Relaxed structures: P41212 SiO2(100) on Pbam PbZrO3(100)

3 cells of SiO2(100) on 1 of PbZrO3(100), with [011] along [001]; the film is strained by −1.4% and −3.7% in the plane and +0.2% along its normal. The learned potential PET-MAD placed the film on the substrate, for up to three pairs of terminations. DFT then relaxed up to 6 Å on each side of the interface, with the rest of the substrate held and the rest of the film rigid, and the same atoms of each slab alone.

The interface (180 O, 28 Pb, 48 Si and 28 Zr atoms), relaxed in r2SCAN+rVV10:
284
Lattice="8.193 0 0 0 11.8044 0 0 0 56" pbc="T T F"
O 0.007 1.377 7.543
O 4.104 1.502 7.598
Zr 2.041 1.475 8.136
Zr 6.163 1.473 8.136
Pb 8.182 10.057 8.22
Pb 4.089 4.586 8.41
O 2.058 3.02 9.247
O 6.141 3.011 9.256
O 6.246 11.742 9.332
O 1.964 11.758 9.348
O 2.587 5.87 9.539
O 5.597 5.867 9.539
O 1.409 8.964 9.522
O 6.775 8.955 9.523
Pb 8.192 7.52 10.622
Pb 4.096 7.162 10.686
O 4.095 3.99 10.885
Zr 1.996 4.463 10.924
Zr 6.194 4.461 10.923
O 8.192 4.584 10.88
Zr 2.071 10.354 10.896
Zr 6.12 10.352 10.897
O 4.096 9.983 11.016
Pb 8.191 1.55 11.164
Pb 4.093 1.709 11.234
O 0 10.818 11.308
O 1.896 2.721 12.153
O 6.296 2.724 12.157
O 2.292 5.879 12.408
O 5.897 5.881 12.406
O 1.703 8.872 12.424
O 6.491 8.872 12.423
O 2.407 11.7 12.469
O 5.786 11.702 12.465
O 0 1.11 13.544
Pb 0 10.284 13.6
Pb 4.096 10.354 13.557
O 4.096 1.858 13.687
Zr 2.051 7.371 13.788
Zr 6.142 7.371 13.788
Zr 2.051 1.469 13.888
Zr 6.142 1.469 13.888
O 4.096 7.76 13.99
Pb 0 4.382 14.077
Pb 4.096 4.452 14.12
O 0 7.013 14.133
O 1.786 3.086 15.127
O 6.407 3.086 15.127
O 2.232 0 15.309
O 5.961 0 15.309
O 2.439 5.902 15.309
O 5.754 5.902 15.309
O 1.786 8.718 15.49
O 6.407 8.718 15.49
O 0 4.792 16.484
Pb 0 7.422 16.54
Pb 4.096 7.352 16.497
O 4.096 4.045 16.627
Zr 2.051 10.335 16.729
Zr 6.142 10.335 16.729
Zr 2.051 4.433 16.829
Zr 6.142 4.433 16.829
O 4.096 9.947 16.93
Pb 0 1.52 17.017
Pb 4.096 1.45 17.06
O 0 10.694 17.073
O 1.786 2.816 18.067
O 6.407 2.816 18.067
O 2.439 0 18.249
O 5.754 0 18.249
O 2.232 5.902 18.249
O 5.961 5.902 18.249
O 1.786 8.989 18.43
O 6.407 8.989 18.43
O 0 1.11 19.425
Pb 4.096 10.354 19.437
Pb 0 10.284 19.48
O 4.096 1.858 19.567
Zr 2.051 7.371 19.669
Zr 6.142 7.371 19.669
Zr 2.051 1.469 19.769
Zr 6.142 1.469 19.769
O 4.096 7.76 19.87
Pb 0 4.382 19.958
Pb 4.096 4.452 20
O 0 7.013 20.013
O 1.786 3.086 21.007
O 6.407 3.086 21.007
O 2.232 0 21.189
O 5.961 0 21.189
O 2.439 5.902 21.189
O 5.754 5.902 21.189
O 1.786 8.718 21.371
O 6.407 8.718 21.371
O 0 4.792 22.365
Pb 0 7.422 22.42
Pb 4.096 7.352 22.378
O 4.096 4.045 22.507
Zr 2.051 10.335 22.609
Zr 6.142 10.335 22.609
Zr 2.051 4.433 22.709
Zr 6.142 4.433 22.709
O 4.096 9.947 22.811
Pb 0.066 1.528 22.906
O 0.01 10.668 22.939
Pb 4.005 1.396 22.965
O 1.888 2.814 24.021
O 6.403 2.827 23.951
O 5.745 0.029 24.072
O 5.976 5.924 24.105
O 2.398 11.777 24.14
O 2.238 5.871 24.166
O 6.376 9.071 24.322
O 1.882 9.013 24.354
O 0.041 1.023 25.146
Pb 3.99 10.137 25.24
Pb 0.082 10.316 25.256
O 4.08 7.688 25.365
Zr 6.123 1.515 25.504
Zr 6.124 7.409 25.488
O 4.074 1.764 25.575
Zr 1.999 7.313 25.622
Zr 2.013 1.487 25.723
Pb 4.048 4.649 25.698
O 8.161 7.313 25.877
O 6.636 11.778 26.916
O 6.571 2.886 26.962
O 2.648 5.889 27.023
O 5.659 5.93 26.952
Pb 7.731 4.844 27.076
O 2.043 11.529 27.117
O 1.361 2.607 27.243
O 5.671 8.828 27.295
O 2.402 8.669 27.391
Zr 6.36 10.367 28.154
Pb 4.101 7.064 28.257
Pb 7.872 1.816 28.399
Zr 2.066 10.22 28.514
O 0.009 9.455 28.886
O 5.188 11.708 29.159
O 7.215 4.463 29.43
O 3.555 9.436 29.862
O 1.696 0.07 29.985
O 7.344 7.056 30.21
Si 7.668 8.639 30.206
O 6.217 9.405 30.348
Si 7.651 5.48 30.531
Si 4.996 0.538 30.597
O 3.824 1.647 30.625
O 1.586 2.792 30.568
O 1.148 5.486 30.616
Si 2.094 4.258 30.746
Si 2.271 1.251 30.843
Si 4.675 9.627 30.972
O 6.324 1.219 31.24
O 3.53 4.666 31.251
O 0.629 8.939 31.286
O 4.611 11.114 31.608
O 7.256 5.093 32.092
O 4.694 8.618 32.227
O 2.045 1.073 32.447
Si 6.763 1.141 32.792
Si 3.977 4.828 32.833
Si 1.177 8.893 32.792
O 5.155 3.779 33.043
O 2.322 7.77 32.994
O 7.872 11.788 32.985
O 7.449 2.584 33.128
Si 6.748 4.039 33.218
O 4.465 6.293 33.249
O 1.811 10.318 33.215
Si 3.901 7.811 33.346
Si 1.247 0.024 33.368
O 5.495 0.79 33.726
O 2.632 4.481 33.657
O 8.098 8.495 33.687
O 6.921 4.564 34.734
O 4.139 8.415 34.825
O 1.393 0.515 34.897
Si 4.93 0.618 35.222
Si 2.199 4.553 35.222
Si 7.661 8.487 35.222
O 3.738 1.676 35.434
O 1.007 5.61 35.434
O 6.469 9.545 35.434
O 1.606 3.096 35.593
O 7.068 7.031 35.593
O 4.337 10.966 35.593
Si 2.171 1.601 35.796
Si 7.633 5.535 35.796
Si 4.902 9.47 35.796
O 6.17 1.034 36.163
O 3.439 4.969 36.163
O 0.709 8.903 36.163
O 1.976 1.142 37.327
O 7.438 5.077 37.327
O 4.707 9.012 37.327
Si 6.63 1.084 37.705
Si 3.899 5.019 37.705
Si 1.168 8.954 37.705
O 7.821 0.024 37.917
O 5.09 3.959 37.917
O 2.359 7.894 37.917
O 7.224 2.54 38.076
O 4.493 6.475 38.076
O 1.762 10.41 38.076
Si 1.195 0.1 38.279
Si 6.657 4.035 38.279
Si 3.926 7.97 38.279
O 5.389 0.668 38.644
O 2.658 4.603 38.644
O 8.12 8.537 38.644
O 1.389 0.56 39.81
O 6.851 4.495 39.81
O 4.12 8.43 39.81
Si 4.93 0.618 40.187
Si 2.199 4.553 40.187
Si 7.661 8.487 40.187
O 3.738 1.676 40.4
O 1.007 5.61 40.4
O 6.469 9.545 40.4
O 1.606 3.096 40.558
O 7.068 7.031 40.558
O 4.337 10.966 40.558
Si 2.171 1.601 40.761
Si 7.633 5.535 40.761
Si 4.902 9.47 40.761
O 6.17 1.034 41.128
O 3.439 4.969 41.128
O 0.709 8.903 41.128
O 1.976 1.142 42.292
O 7.438 5.077 42.292
O 4.707 9.012 42.292
Si 6.63 1.084 42.67
Si 3.899 5.019 42.67
Si 1.168 8.954 42.67
O 7.821 0.024 42.882
O 5.09 3.959 42.882
O 2.359 7.894 42.882
O 7.224 2.54 43.041
O 4.493 6.475 43.041
O 1.762 10.41 43.041
Si 1.195 0.1 43.244
Si 6.657 4.035 43.244
Si 3.926 7.97 43.244
O 5.389 0.668 43.61
O 2.658 4.603 43.61
O 8.12 8.537 43.61
O 1.405 0.558 44.783
O 6.867 4.493 44.783
O 4.136 8.428 44.783
Si 4.96 0.638 45.166
Si 2.229 4.573 45.166
Si 7.691 8.508 45.166
O 3.759 1.703 45.391
O 1.028 5.638 45.391
O 6.49 9.573 45.391
O 1.589 3.116 45.5
O 7.051 7.051 45.5
O 4.32 10.986 45.5
Si 2.187 1.644 45.695
Si 7.649 5.579 45.695
Si 4.918 9.514 45.695
O 6.249 1.019 46.049
O 3.518 4.954 46.049
O 0.787 8.889 46.049
O 1.892 1.089 47.217
O 7.354 5.024 47.217
O 4.623 8.959 47.217
Si 6.36 0.922 47.712
Si 6.507 3.792 47.694
Si 3.629 4.857 47.712
Si 3.776 7.726 47.694
Si 0.898 8.792 47.712
Si 1.045 11.661 47.694
O 4.975 3.886 47.942
O 2.244 7.821 47.942
O 7.706 11.756 47.942
O 7.163 2.413 48.013
O 4.432 6.348 48.013
O 1.701 10.283 48.013
O 5.078 0.561 48.45
O 2.347 4.496 48.45
O 7.809 8.431 48.45

The strained slab of P41212 SiO2(100) alone (96 O and 48 Si atoms), relaxed in r2SCAN+rVV10:
144
Lattice="8.193 0 0 0 11.8044 0 0 0 32" pbc="T T F"
O 4.919 10.685 6.787
O 6.177 4.737 7.086
O 1.025 0.115 7.155
O 3.532 1.315 7.15
O 0.716 5.44 7.256
O 1.474 2.843 7.353
Si 4.663 0.316 7.639
Si 1.946 1.231 7.646
Si 1.785 4.342 7.575
Si 7.284 5.497 7.803
O 7.01 7.127 8.024
O 6.049 1.041 8.065
O 3.215 4.805 8.069
O 0.788 8.9 8.239
Si 4.829 9.897 8.222
Si 7.469 8.489 8.618
O 4.025 8.58 8.691
O 6.356 9.59 8.696
O 4.193 11.189 8.96
O 2.056 1.233 9.326
O 7.583 5.054 9.381
Si 6.709 1.064 9.542
Si 3.939 4.848 9.54
Si 1.395 8.983 9.732
O 5.141 3.834 9.793
O 7.874 11.774 9.79
O 7.358 2.503 9.921
O 4.498 6.327 9.909
Si 3.849 7.775 10.096
Si 1.242 0.137 10.168
Si 6.719 3.957 10.182
O 2.233 7.712 10.219
O 1.859 10.406 10.211
O 8.051 8.53 10.4
O 2.673 4.538 10.5
O 5.515 0.763 10.574
O 4.312 8.453 11.482
O 1.328 0.553 11.731
O 6.819 4.439 11.734
Si 4.923 0.615 12.034
Si 2.193 4.55 12.034
Si 7.654 8.485 12.034
O 3.732 1.673 12.246
O 1.001 5.608 12.246
O 6.463 9.542 12.246
O 1.599 3.094 12.405
O 7.061 7.028 12.405
O 4.33 10.963 12.405
Si 2.164 1.598 12.608
Si 7.626 5.532 12.608
Si 4.895 9.467 12.608
O 6.164 1.031 12.975
O 3.433 4.966 12.975
O 0.702 8.901 12.975
O 1.969 1.139 14.139
O 7.431 5.074 14.139
O 4.7 9.009 14.139
Si 6.623 1.081 14.517
Si 3.893 5.016 14.517
Si 1.161 8.951 14.517
O 7.814 0.021 14.729
O 5.083 3.956 14.729
O 2.352 7.891 14.729
O 7.217 2.537 14.888
O 4.486 6.472 14.888
O 1.755 10.407 14.888
Si 1.189 0.098 15.091
Si 6.651 4.032 15.091
Si 3.92 7.967 15.091
O 5.382 0.665 15.457
O 2.651 4.6 15.457
O 8.113 8.535 15.457
O 1.383 0.557 16.622
O 6.845 4.492 16.622
O 4.114 8.427 16.622
Si 4.923 0.615 16.999
Si 2.193 4.55 16.999
Si 7.654 8.485 16.999
O 3.732 1.673 17.212
O 1.001 5.608 17.212
O 6.463 9.542 17.212
O 1.599 3.094 17.37
O 7.061 7.028 17.37
O 4.33 10.963 17.37
Si 2.164 1.598 17.573
Si 7.626 5.532 17.573
Si 4.895 9.467 17.573
O 6.164 1.031 17.94
O 3.433 4.966 17.94
O 0.702 8.901 17.94
O 1.969 1.139 19.105
O 7.431 5.074 19.105
O 4.7 9.009 19.105
Si 6.623 1.081 19.482
Si 3.893 5.016 19.482
Si 1.161 8.951 19.482
O 7.814 0.021 19.695
O 5.083 3.956 19.695
O 2.352 7.891 19.695
O 7.217 2.537 19.854
O 4.486 6.472 19.854
O 1.755 10.407 19.854
Si 1.189 0.098 20.056
Si 6.651 4.032 20.056
Si 3.92 7.967 20.056
O 5.382 0.665 20.422
O 2.651 4.6 20.422
O 8.113 8.535 20.422
O 1.399 0.555 21.595
O 6.861 4.49 21.595
O 4.13 8.425 21.595
Si 4.953 0.635 21.978
Si 2.222 4.57 21.978
Si 7.684 8.505 21.978
O 3.753 1.7 22.203
O 1.022 5.635 22.203
O 6.484 9.57 22.203
O 1.582 3.113 22.312
O 7.044 7.048 22.312
O 4.313 10.983 22.312
Si 2.18 1.641 22.508
Si 7.642 5.576 22.508
Si 4.911 9.511 22.508
O 6.242 1.016 22.861
O 3.512 4.951 22.861
O 0.781 8.886 22.861
O 1.886 1.086 24.029
O 7.348 5.021 24.029
O 4.617 8.956 24.029
Si 6.353 0.919 24.524
Si 6.5 3.789 24.506
Si 3.622 4.854 24.524
Si 3.769 7.724 24.506
Si 0.891 8.789 24.524
Si 1.038 11.659 24.506
O 7.156 2.41 24.825
O 4.969 3.884 24.754
O 4.425 6.345 24.825
O 2.238 7.819 24.754
O 1.694 10.28 24.825
O 7.7 11.753 24.754
O 5.071 0.558 25.262
O 2.34 4.493 25.262
O 7.802 8.428 25.262

The interface (180 O, 28 Pb, 48 Si and 28 Zr atoms), relaxed in r2SCAN+rVV10:
284
Lattice="8.193 0 0 0 11.8044 0 0 0 57.6" pbc="T T F"
O 0.011 1.425 7.283
O 4.096 1.377 7.346
Zr 2.069 1.296 7.898
Zr 6.126 1.264 7.886
Pb 8.155 4.048 8.041
Pb 4.178 4.566 8.101
Pb 8.129 7.485 8.747
O 6.296 2.93 8.864
O 1.898 2.95 8.91
O 2.515 5.718 9.084
O 5.842 5.673 9.063
O 2.061 11.709 9.174
O 6.102 11.785 9.261
O 6.601 8.797 9.367
O 1.728 8.575 9.592
Pb 3.655 7.378 10.234
O 0.02 4.567 10.261
O 4.118 3.993 10.481
Zr 6.157 10.19 10.647
Zr 2.071 4.438 10.707
Zr 6.132 4.52 10.734
Zr 1.995 10.26 10.667
O 4.073 9.98 10.821
Pb 4.146 1.39 11.023
Pb 8.167 1.464 10.982
O 8.188 10.736 11.093
O 6.383 2.796 11.927
O 1.809 2.853 11.979
O 2.296 5.982 12.021
O 2.432 0.032 12.137
O 5.747 0.02 12.153
O 5.976 5.851 12.193
O 1.865 9.049 12.429
O 6.354 9.026 12.395
O 0 1.11 13.32
Pb 4.096 10.354 13.333
Pb 0 10.284 13.376
O 4.096 1.858 13.463
Zr 2.051 7.371 13.564
Zr 6.142 7.371 13.564
Zr 2.051 1.469 13.664
Zr 6.142 1.469 13.664
O 4.096 7.76 13.766
Pb 0 4.382 13.853
Pb 4.096 4.452 13.896
O 0 7.013 13.909
O 1.786 3.086 14.903
O 6.407 3.086 14.903
O 2.232 0 15.084
O 5.961 0 15.084
O 2.439 5.902 15.084
O 5.754 5.902 15.084
O 1.786 8.718 15.266
O 6.407 8.718 15.266
O 0 4.792 16.26
Pb 0 7.422 16.316
Pb 4.096 7.352 16.273
O 4.096 4.045 16.403
Zr 2.051 10.335 16.505
Zr 6.142 10.335 16.505
Zr 2.051 4.433 16.605
Zr 6.142 4.433 16.605
O 4.096 9.947 16.706
Pb 0 1.52 16.793
Pb 4.096 1.45 16.836
O 0 10.694 16.849
O 1.786 2.816 17.843
O 6.407 2.816 17.843
O 2.439 0 18.025
O 5.754 0 18.025
O 2.232 5.902 18.025
O 5.961 5.902 18.025
O 1.786 8.989 18.206
O 6.407 8.989 18.206
O 0 1.11 19.201
Pb 4.096 10.354 19.213
O 4.096 1.858 19.343
Pb 0 10.284 19.256
Zr 2.051 7.371 19.445
Zr 6.142 7.371 19.445
Zr 2.051 1.469 19.545
Zr 6.142 1.469 19.545
O 4.096 7.76 19.646
Pb 0 4.382 19.734
Pb 4.096 4.452 19.776
O 0 7.013 19.789
O 1.786 3.086 20.783
O 6.407 3.086 20.783
O 2.232 0 20.965
O 5.961 0 20.965
O 2.439 5.902 20.965
O 5.754 5.902 20.965
O 1.786 8.718 21.147
O 6.407 8.718 21.147
O 0 4.792 22.141
Pb 0 7.422 22.196
Pb 4.096 7.352 22.154
O 4.096 4.045 22.284
Zr 2.051 10.335 22.385
Zr 6.142 10.335 22.385
Zr 2.051 4.433 22.485
Zr 6.142 4.433 22.485
O 4.096 9.947 22.587
Pb 4.108 1.403 22.686
Pb 0.007 1.52 22.684
O 0 10.582 22.757
O 6.494 2.847 23.74
O 2.444 0.056 23.791
O 5.756 0.05 23.811
O 1.666 2.888 23.802
O 2.208 5.972 23.88
O 5.95 5.969 23.869
O 6.275 9.038 24.149
O 1.91 9.038 24.183
O 8.187 1.01 24.995
Pb 4.068 10.35 24.996
Pb 8.192 10.322 25.13
O 4.109 1.804 25.25
Zr 2.079 7.335 25.324
Zr 6.106 7.353 25.278
Zr 2.059 1.501 25.425
Zr 6.162 1.478 25.396
O 8.174 7.144 25.663
O 4.086 7.893 25.699
Pb 0.096 4.137 25.827
O 6.47 3.022 26.634
O 2.054 11.552 26.602
O 1.612 2.857 26.748
Pb 4.385 4.109 26.718
O 6.059 11.664 26.72
O 5.69 6.118 26.934
O 2.496 6.146 27.044
O 1.649 8.715 27.193
O 6.434 8.743 27.246
Pb 8.163 7.305 27.907
Pb 4.102 7.183 27.963
Zr 2.047 10.417 28.124
Zr 5.914 10.435 28.167
O 3.975 10.028 28.492
O 4.551 4.851 28.998
O 0.074 9.803 29.156
O 1.935 0.276 29.444
O 6.196 11.737 29.777
O 1.473 3.081 29.993
O 6.104 8.857 30.247
Si 1.382 1.461 30.256
Si 4.701 4.963 30.536
Si 7.662 9.352 30.559
Si 4.781 8.016 30.653
O 8.19 1.263 31.023
Si 6.996 0.169 31.112
O 5.066 6.49 31.066
O 3.304 4.582 31.315
O 0.198 8.117 31.318
Si 2.157 3.522 31.39
O 5.771 4.067 31.379
O 2.597 1.774 31.585
O 7.637 10.559 31.634
O 4.042 8.71 31.927
O 6.091 0.668 32.347
O 1.199 4.02 32.578
Si 3.136 0.822 32.904
Si 6.072 4.371 32.935
Si 0.618 8.176 32.883
O 3.632 11.077 32.902
O 7.232 5.48 33.055
O 1.742 9.309 33.082
O 1.282 6.72 33.199
Si 3.334 9.466 33.198
Si 0.589 5.278 33.423
O 4.207 1.836 33.538
Si 5.815 1.6 33.596
O 6.613 2.991 33.585
O 1.79 0.84 33.747
O 4.77 4.844 33.78
O 7.532 8.567 33.798
O 3.695 8.849 34.69
O 6.107 0.914 35.003
O 0.708 4.903 34.981
Si 1.521 0.887 35.31
Si 4.252 4.822 35.31
Si 6.983 8.757 35.31
O 3.061 3.764 35.523
O 5.792 7.699 35.523
O 0.33 11.633 35.523
O 0.928 2.343 35.681
O 3.659 6.278 35.681
O 6.39 10.213 35.681
Si 1.493 3.839 35.884
Si 4.224 7.774 35.884
Si 6.955 11.709 35.884
O 2.761 0.471 36.251
O 5.492 4.405 36.251
O 0.031 8.34 36.251
O 6.76 0.363 37.416
O 1.298 4.297 37.416
O 4.029 8.232 37.416
Si 3.221 0.421 37.793
Si 5.952 4.355 37.793
Si 0.49 8.29 37.793
O 4.412 1.48 38.005
O 7.143 5.415 38.005
O 1.681 9.35 38.005
O 6.546 2.899 38.165
O 1.084 6.834 38.165
O 3.815 10.769 38.165
Si 5.979 1.404 38.367
Si 0.517 5.339 38.367
Si 3.248 9.274 38.367
O 1.98 0.837 38.733
O 4.711 4.771 38.733
O 7.442 8.706 38.733
O 6.173 0.944 39.898
O 0.712 4.879 39.898
O 3.443 8.814 39.898
Si 1.521 0.887 40.275
Si 4.252 4.822 40.275
Si 6.983 8.757 40.275
O 3.061 3.764 40.488
O 5.792 7.699 40.488
O 0.33 11.633 40.488
O 0.928 2.343 40.646
O 3.659 6.278 40.646
O 6.39 10.213 40.646
Si 1.493 3.839 40.849
Si 4.224 7.774 40.849
Si 6.955 11.709 40.849
O 2.761 0.471 41.216
O 5.492 4.405 41.216
O 0.031 8.34 41.216
O 6.76 0.363 42.381
O 1.298 4.297 42.381
O 4.029 8.232 42.381
Si 3.221 0.421 42.758
Si 5.952 4.355 42.758
Si 0.49 8.29 42.758
O 4.412 1.48 42.971
O 7.143 5.415 42.971
O 1.681 9.35 42.971
O 6.546 2.899 43.13
O 1.084 6.834 43.13
O 3.815 10.769 43.13
Si 5.979 1.404 43.332
Si 0.517 5.339 43.332
Si 3.248 9.274 43.332
O 1.98 0.837 43.698
O 4.711 4.771 43.698
O 7.442 8.706 43.698
O 6.141 0.972 44.884
O 0.679 4.907 44.884
O 3.41 8.841 44.884
Si 1.409 0.915 45.189
Si 4.14 4.85 45.189
Si 6.871 8.784 45.189
O 3.012 3.733 45.411
O 5.743 7.668 45.411
O 0.281 11.603 45.411
O 0.798 2.366 45.488
O 3.529 6.301 45.488
O 6.26 10.236 45.488
Si 1.441 3.818 45.813
Si 4.172 7.753 45.813
Si 6.903 11.688 45.813
O 2.628 0.638 46.238
O 5.359 4.572 46.238
O 8.09 8.507 46.238
Si 3.696 0.308 47.331
Si 6.426 4.243 47.331
Si 0.965 8.177 47.331
O 6.712 0.217 47.358
O 1.25 4.151 47.358
O 3.981 8.086 47.358
O 6.702 2.768 47.687
O 1.241 6.703 47.687
O 3.972 10.638 47.687
O 4.521 1.489 47.915
O 7.252 5.424 47.915
O 1.79 9.359 47.915
Si 6.171 1.346 48.446
Si 0.709 5.281 48.446
Si 3.44 9.216 48.446
O 6.425 1.231 49.931
O 0.963 5.165 49.931
O 3.694 9.1 49.931

The strained slab of P41212 SiO2(100) alone (96 O and 48 Si atoms), relaxed in r2SCAN+rVV10:
144
Lattice="8.193 0 0 0 11.8044 0 0 0 34.56" pbc="T T F"
O 1.958 0.2 7.147
O 4.109 6.692 7.862
O 0.932 2.716 8.087
O 6.87 10.606 8.086
Si 1.327 1.091 8.189
O 2.994 4.336 8.532
Si 4.144 5.393 8.885
O 5.83 8.239 8.947
Si 6.976 9.32 9.12
Si 1.927 3.343 9.177
O 5.456 4.491 9.229
Si 4.344 7.704 9.175
O 0.269 0.552 9.312
O 0.152 8.474 9.311
Si 7.048 11.624 9.384
O 2.603 1.744 9.46
O 3.527 8.911 9.838
O 5.949 0.87 9.913
O 4.067 6.434 10.178
O 6.912 10.363 10.423
O 1.328 4.099 10.467
Si 3.096 0.919 10.847
Si 6.025 4.465 10.757
O 7.26 5.489 10.847
Si 0.573 8.262 10.87
O 1.27 6.791 11.013
O 3.556 11.173 10.958
O 6.628 3.018 11.166
Si 5.811 1.645 11.335
Si 0.612 5.333 11.28
O 1.527 9.477 11.34
Si 3.125 9.608 11.252
O 4.216 1.904 11.438
O 1.758 1.015 11.691
O 4.811 4.74 11.777
O 7.453 8.368 11.792
O 6.213 0.941 12.722
O 3.634 8.935 12.662
O 0.695 4.967 12.85
Si 1.475 0.967 13.246
Si 4.206 4.902 13.246
Si 6.937 8.837 13.246
O 3.014 3.844 13.459
O 5.745 7.779 13.459
O 0.283 11.713 13.459
O 0.881 2.423 13.617
O 3.612 6.358 13.617
O 6.343 10.293 13.617
Si 1.446 3.919 13.82
Si 4.177 7.854 13.82
Si 6.908 11.789 13.82
O 2.715 0.551 14.187
O 5.446 4.486 14.187
O 8.177 8.42 14.187
O 6.713 0.443 15.351
O 1.251 4.378 15.351
O 3.982 8.312 15.351
Si 3.175 0.501 15.729
Si 5.906 4.436 15.729
Si 0.444 8.37 15.729
O 4.365 1.561 15.941
O 7.096 5.495 15.941
O 1.634 9.43 15.941
O 6.499 2.979 16.101
O 1.037 6.914 16.101
O 3.768 10.849 16.101
Si 5.933 1.484 16.303
Si 0.471 5.419 16.303
Si 3.202 9.354 16.303
O 1.933 0.917 16.669
O 4.664 4.852 16.669
O 7.395 8.786 16.669
O 6.127 1.024 17.834
O 0.665 4.959 17.834
O 3.396 8.894 17.834
Si 1.475 0.967 18.211
Si 4.206 4.902 18.211
Si 6.937 8.837 18.211
O 3.014 3.844 18.424
O 5.745 7.779 18.424
O 0.283 11.713 18.424
O 0.881 2.423 18.582
O 3.612 6.358 18.582
O 6.343 10.293 18.582
Si 1.446 3.919 18.785
Si 4.177 7.854 18.785
Si 6.908 11.789 18.785
O 2.715 0.551 19.152
O 5.446 4.486 19.152
O 8.177 8.42 19.152
O 6.713 0.443 20.317
O 1.251 4.378 20.317
O 3.982 8.312 20.317
Si 3.175 0.501 20.694
Si 5.906 4.436 20.694
Si 0.444 8.37 20.694
O 4.365 1.561 20.907
O 7.096 5.495 20.907
O 1.634 9.43 20.907
O 6.499 2.979 21.066
O 1.037 6.914 21.066
O 3.768 10.849 21.066
Si 5.933 1.484 21.268
Si 0.471 5.419 21.268
Si 3.202 9.354 21.268
O 1.933 0.917 21.634
O 4.664 4.852 21.634
O 7.395 8.786 21.634
O 6.094 1.052 22.82
O 0.632 4.987 22.82
O 3.363 8.921 22.82
Si 1.363 0.995 23.125
Si 4.094 4.93 23.125
Si 6.825 8.864 23.125
O 2.966 3.813 23.347
O 5.697 7.748 23.347
O 0.235 11.683 23.347
O 0.751 2.446 23.424
O 3.482 6.381 23.424
O 6.213 10.316 23.424
Si 1.395 3.898 23.749
Si 4.126 7.833 23.749
Si 6.857 11.768 23.749
O 2.581 0.718 24.174
O 5.312 4.652 24.174
O 8.043 8.587 24.174
O 6.665 0.297 25.294
Si 3.649 0.388 25.267
O 1.203 4.231 25.294
Si 6.38 4.323 25.267
O 3.934 8.166 25.294
Si 0.918 8.258 25.267
O 6.656 2.849 25.623
O 1.194 6.783 25.623
O 3.925 10.718 25.623
O 4.475 1.569 25.851
O 7.206 5.504 25.851
O 1.744 9.439 25.851
Si 6.124 1.426 26.382
Si 0.662 5.361 26.382
Si 3.393 9.296 26.382
O 6.378 1.311 27.866
O 0.916 5.246 27.866
O 3.647 9.18 27.866
